Relaxed structures: P63/mmc GaSe(0001) on Fd-3m Si(110)

10 cells of GaSe(0001) on 6 of Si(110), with [1-100] along [1-1-2]; the film is strained by +2.2% and +0.1% in the plane and −0.4% along its normal. The learned potential PET-MAD placed the film on the substrate, for up to three pairs of terminations. DFT then relaxed up to 6 Å on each side of the interface, with the rest of the substrate held and the rest of the film rigid, and the same atoms of each slab alone.

The interface (60 Ga, 12 H, 60 Se and 144 Si atoms), relaxed in r2SCAN+rVV10:
276
Lattice="3.8403 5.431 0 -15.3612 10.862 0 0 0 60.48" pbc="T T F"
H 0.008 2.223 7.115
H -5.749 4.58 7.115
H -1.909 4.58 7.115
H 1.932 4.58 7.115
H -7.672 7.654 7.115
H -3.832 7.654 7.115
H 0.008 7.654 7.115
H -13.43 10.011 7.115
H -9.589 10.011 7.115
H -5.749 10.011 7.115
H -11.513 13.085 7.115
H -7.672 13.085 7.115
Si 0.008 1.355 8.331
Si -5.753 5.451 8.33
Si -1.913 5.451 8.33
Si 1.927 5.451 8.33
Si -7.672 6.786 8.331
Si -3.832 6.786 8.331
Si 0.008 6.786 8.331
Si -13.434 10.882 8.33
Si -9.593 10.882 8.33
Si -5.753 10.882 8.33
Si -11.513 12.217 8.331
Si -7.672 12.217 8.331
Si -3.834 2.723 10.231
Si 0.006 2.723 10.231
Si -5.754 4.077 10.229
Si -1.914 4.077 10.229
Si 1.927 4.077 10.229
Si -11.515 8.154 10.231
Si -7.675 8.154 10.231
Si -3.834 8.154 10.231
Si -13.434 9.508 10.229
Si -9.594 9.508 10.229
Si -5.754 9.508 10.229
Si -11.515 13.585 10.231
Si 0.004 1.359 12.143
Si -5.758 5.435 12.145
Si -1.918 5.435 12.145
Si 1.922 5.435 12.145
Si -7.677 6.79 12.143
Si -3.836 6.79 12.143
Si 0.004 6.79 12.143
Si -13.439 10.866 12.145
Si -9.598 10.866 12.145
Si -5.758 10.866 12.145
Si -11.517 12.221 12.143
Si -7.677 12.221 12.143
Si -3.84 2.716 14.058
Si 0 2.716 14.058
Si -5.76 4.073 14.058
Si -1.92 4.073 14.058
Si 1.92 4.073 14.058
Si -11.521 8.147 14.058
Si -7.681 8.146 14.058
Si -3.84 8.146 14.058
Si -13.441 9.504 14.058
Si -9.601 9.504 14.058
Si -5.76 9.504 14.058
Si -11.521 13.578 14.058
Si 0 1.358 15.978
Si -5.76 5.431 15.978
Si -1.92 5.431 15.978
Si 1.92 5.431 15.978
Si -7.681 6.789 15.978
Si -3.84 6.789 15.978
Si 0 6.789 15.978
Si -13.441 10.862 15.978
Si -9.601 10.862 15.978
Si -5.76 10.862 15.978
Si -11.521 12.22 15.978
Si -7.681 12.22 15.978
Si -3.84 2.715 17.898
Si 0 2.716 17.898
Si -5.76 4.073 17.898
Si -1.92 4.073 17.898
Si 1.92 4.073 17.898
Si -11.521 8.146 17.898
Si -7.681 8.146 17.898
Si -3.84 8.146 17.898
Si -13.441 9.504 17.898
Si -9.601 9.504 17.898
Si -5.76 9.504 17.898
Si -11.521 13.578 17.898
Si 0 1.358 19.818
Si -5.76 5.431 19.818
Si -1.92 5.431 19.818
Si 1.92 5.431 19.818
Si -7.681 6.789 19.818
Si -3.84 6.789 19.818
Si 0 6.789 19.818
Si -13.441 10.862 19.818
Si -9.601 10.862 19.818
Si -5.76 10.862 19.818
Si -11.521 12.22 19.818
Si -7.681 12.22 19.818
Si -3.84 2.715 21.738
Si 0 2.716 21.738
Si -5.76 4.073 21.738
Si -1.92 4.073 21.738
Si 1.92 4.073 21.738
Si -11.521 8.146 21.738
Si -7.681 8.146 21.738
Si -3.84 8.146 21.738
Si -13.441 9.504 21.738
Si -9.601 9.504 21.738
Si -5.76 9.504 21.738
Si -11.521 13.578 21.738
Si 0 1.358 23.659
Si -5.76 5.431 23.659
Si -1.92 5.431 23.659
Si 1.92 5.431 23.659
Si -7.681 6.789 23.659
Si -3.84 6.789 23.659
Si 0 6.789 23.659
Si -13.441 10.862 23.659
Si -9.601 10.862 23.659
Si -5.76 10.862 23.659
Si -11.521 12.22 23.659
Si -7.681 12.22 23.659
Si -0.003 2.708 25.592
Si -1.926 4.066 25.579
Si 1.911 4.087 25.602
Si -11.514 8.143 25.593
Si -7.677 8.125 25.603
Si -3.851 8.135 25.585
Si -0.006 8.132 25.592
Si -9.592 9.506 25.589
Si -5.769 9.5 25.575
Si -1.929 9.488 25.568
Si -11.528 13.595 25.571
Si -9.592 14.926 25.57
Si -0.019 1.31 27.52
Si -5.764 5.433 27.492
Si -1.943 5.485 27.478
Si -3.875 6.816 27.532
Si -13.431 10.872 27.495
Si -9.581 10.914 27.512
Si -5.77 10.918 27.482
Si -11.523 12.223 27.499
Si 1.878 5.384 27.567
Si -7.675 6.803 27.559
Si -0.006 6.838 27.562
Si -7.678 12.289 27.562
Si -9.58 9.088 28.932
Si -5.775 9.108 28.896
Si -1.893 9.056 28.934
Si -2.06 3.771 29.033
Si -9.452 14.596 29.047
Si 0.104 3.056 29.066
Si -11.632 13.942 29.051
Si -7.663 7.972 29.629
Si -3.864 7.995 29.57
Si 1.911 4.383 29.748
Si -0.035 7.889 29.719
Si -7.596 13.344 29.701
Se -0.269 1.562 32.682
Se 0.101 5.362 32.714
Se -6.401 5.903 32.693
Se -6.024 9.719 32.707
Se -12.563 10.25 32.707
Se -9.119 11.865 32.714
Se -3.325 3.771 32.769
Se -2.926 7.541 32.768
Se -9.489 8.079 32.752
Se -12.167 14.026 32.755
Ga 1.389 7.159 33.841
Ga -5.139 7.708 33.843
Ga 0.987 3.362 33.854
Ga -5.519 3.933 33.884
Ga -2.04 5.55 33.909
Ga -8.577 6.072 33.855
Ga -8.205 9.881 33.864
Ga -14.743 10.431 33.85
Ga -11.279 12.027 33.882
Ga -7.842 13.669 33.855
Ga 1.001 3.359 36.293
Ga -5.522 3.908 36.307
Ga -2.065 5.535 36.32
Ga 1.391 7.162 36.286
Ga -5.142 7.705 36.286
Ga -8.207 9.88 36.298
Ga -14.739 10.426 36.293
Ga -4.75 11.505 36.292
Ga -11.284 12.045 36.308
Ga -7.833 13.68 36.293
Se -0.267 1.56 37.434
Se -3.34 3.733 37.434
Se 0.117 5.362 37.434
Se -6.412 5.905 37.434
Se -2.956 7.535 37.434
Se -9.484 8.078 37.434
Se -6.028 9.707 37.434
Se -12.556 10.25 37.434
Se -9.1 11.879 37.434
Se -12.172 14.052 37.434
Se 1.002 3.358 40.692
Se -2.07 5.53 40.692
Se 1.386 7.159 40.692
Se -5.143 7.702 40.692
Se -1.686 9.332 40.692
Se -8.215 9.875 40.692
Se -4.759 11.504 40.692
Se -11.287 12.047 40.692
Se -7.831 13.677 40.692
Se -10.903 15.849 40.692
Ga -0.27 1.557 41.834
Ga -3.343 3.73 41.834
Ga 0.114 5.359 41.834
Ga -6.415 5.902 41.834
Ga -2.958 7.532 41.834
Ga -9.487 8.075 41.834
Ga -6.031 9.704 41.834
Ga -12.559 10.247 41.834
Ga -9.103 11.876 41.834
Ga -12.175 14.049 41.834
Ga -0.271 1.558 44.27
Ga -3.343 3.73 44.27
Ga 0.113 5.359 44.27
Ga -6.415 5.903 44.27
Ga -2.959 7.532 44.27
Ga -9.487 8.075 44.27
Ga -6.031 9.704 44.27
Ga -12.559 10.247 44.27
Ga -9.103 11.877 44.27
Ga -12.175 14.049 44.27
Se 1.003 3.359 45.413
Se -2.07 5.531 45.413
Se 1.387 7.161 45.413
Se -5.142 7.704 45.413
Se -1.685 9.333 45.413
Se -8.214 9.876 45.413
Se -4.758 11.505 45.413
Se -11.286 12.049 45.413
Se -7.83 13.678 45.413
Se -10.902 15.85 45.413
Se -0.266 1.561 48.672
Se -3.339 3.733 48.672
Se 0.118 5.363 48.672
Se -6.411 5.906 48.672
Se -2.954 7.535 48.672
Se -9.483 8.078 48.672
Se -6.027 9.707 48.672
Se -12.555 10.251 48.672
Se -9.099 11.88 48.672
Se -12.171 14.052 48.672
Ga -2.449 1.731 49.813
Ga 1.007 3.36 49.813
Ga -2.065 5.533 49.813
Ga -8.594 6.076 49.813
Ga -5.138 7.705 49.813
Ga -11.666 8.248 49.813
Ga -1.681 9.335 49.813
Ga -8.21 9.878 49.813
Ga -11.282 12.05 49.813
Ga -10.898 15.852 49.813
Ga 1.002 3.361 52.255
Ga -2.07 5.534 52.255
Ga 1.386 7.163 52.255
Ga -5.142 7.706 52.255
Ga -1.686 9.335 52.255
Ga -8.214 9.879 52.255
Ga -4.758 11.508 52.255
Ga -11.287 12.051 52.255
Ga -7.83 13.68 52.255
Ga -10.903 15.853 52.255
Se -0.27 1.562 53.397
Se -3.342 3.734 53.397
Se 0.114 5.364 53.397
Se -6.415 5.907 53.397
Se -2.958 7.536 53.397
Se -9.487 8.079 53.397
Se -6.031 9.708 53.397
Se -12.559 10.251 53.397
Se -9.103 11.881 53.397
Se -12.175 14.053 53.397

The strained slab of P63/mmc GaSe(0001) alone (60 Ga and 60 Se atoms), relaxed in r2SCAN+rVV10:
120
Lattice="3.8403 5.431 0 -15.3612 10.862 0 0 0 34.56" pbc="T T F"
Se -0.281 1.571 6.936
Se -3.353 3.744 6.936
Se 0.103 5.373 6.936
Se -6.425 5.916 6.936
Se -2.969 7.545 6.936
Se -9.497 8.089 6.936
Se -6.041 9.718 6.936
Se -12.57 10.261 6.936
Se -9.113 11.89 6.936
Se -12.186 14.063 6.936
Ga 0.991 3.371 8.079
Ga -2.081 5.544 8.079
Ga 1.376 7.173 8.079
Ga -5.153 7.716 8.079
Ga -1.697 9.345 8.079
Ga -8.225 9.888 8.079
Ga -4.769 11.518 8.079
Ga -11.297 12.061 8.079
Ga -7.841 13.69 8.079
Ga -10.913 15.863 8.079
Ga -2.46 1.741 10.52
Ga 0.996 3.37 10.52
Ga -5.533 3.913 10.52
Ga -2.076 5.543 10.52
Ga -8.605 6.086 10.52
Ga -5.149 7.715 10.52
Ga -11.677 8.258 10.52
Ga -8.221 9.887 10.52
Ga -14.749 10.43 10.52
Ga -11.293 12.06 10.52
Se -0.277 1.571 11.662
Se -3.349 3.743 11.662
Se 0.107 5.373 11.662
Se -6.421 5.916 11.662
Se -2.965 7.545 11.662
Se -9.494 8.088 11.662
Se -6.038 9.717 11.662
Se -12.566 10.261 11.662
Se -9.11 11.89 11.662
Se -12.182 14.062 11.662
Se 0.992 3.368 14.92
Se -2.08 5.541 14.92
Se 1.376 7.17 14.92
Se -5.152 7.713 14.92
Se -1.696 9.342 14.92
Se -8.224 9.885 14.92
Se -4.768 11.515 14.92
Se -11.297 12.058 14.92
Se -7.841 13.687 14.92
Se -10.913 15.86 14.92
Ga -0.28 1.568 16.061
Ga -3.352 3.74 16.061
Ga 0.104 5.37 16.061
Ga -6.424 5.913 16.061
Ga -2.968 7.542 16.061
Ga -9.497 8.085 16.061
Ga -6.04 9.714 16.061
Ga -12.569 10.258 16.061
Ga -9.113 11.887 16.061
Ga -12.185 14.059 16.061
Ga -0.28 1.568 18.498
Ga -3.352 3.741 18.498
Ga 0.104 5.37 18.498
Ga -6.425 5.913 18.498
Ga -2.968 7.542 18.498
Ga -9.497 8.085 18.498
Ga -6.041 9.715 18.498
Ga -12.569 10.258 18.498
Ga -9.113 11.887 18.498
Ga -12.185 14.06 18.498
Se 0.993 3.369 19.64
Se -2.079 5.542 19.64
Se 1.377 7.171 19.64
Se -5.151 7.714 19.64
Se -1.695 9.344 19.64
Se -8.223 9.887 19.64
Se -4.767 11.516 19.64
Se -11.296 12.059 19.64
Se -7.84 13.688 19.64
Se -10.912 15.861 19.64
Se -0.276 1.571 22.9
Se -3.348 3.744 22.9
Se 0.108 5.373 22.9
Se -6.42 5.916 22.9
Se -2.964 7.546 22.9
Se -9.493 8.089 22.9
Se -6.036 9.718 22.9
Se -12.565 10.261 22.9
Se -9.109 11.89 22.9
Se -12.181 14.063 22.9
Ga -2.459 1.742 24.04
Ga 0.997 3.371 24.04
Ga -5.531 3.914 24.04
Ga -2.075 5.543 24.04
Ga -8.604 6.087 24.04
Ga -5.147 7.716 24.04
Ga -11.676 8.259 24.04
Ga -8.22 9.888 24.04
Ga -14.748 10.431 24.04
Ga -11.292 12.061 24.04
Ga -2.464 1.743 26.482
Ga 0.993 3.372 26.482
Ga -5.536 3.915 26.482
Ga -2.08 5.544 26.482
Ga -8.608 6.087 26.482
Ga -5.152 7.717 26.482
Ga -11.68 8.26 26.482
Ga -8.224 9.889 26.482
Ga -14.753 10.432 26.482
Ga -11.296 12.062 26.482
Se -0.28 1.572 27.624
Se -3.352 3.745 27.624
Se 0.104 5.374 27.624
Se -6.424 5.917 27.624
Se -2.968 7.546 27.624
Se -9.496 8.089 27.624
Se -6.04 9.719 27.624
Se -12.569 10.262 27.624
Se -9.112 11.891 27.624
Se -12.185 14.064 27.624
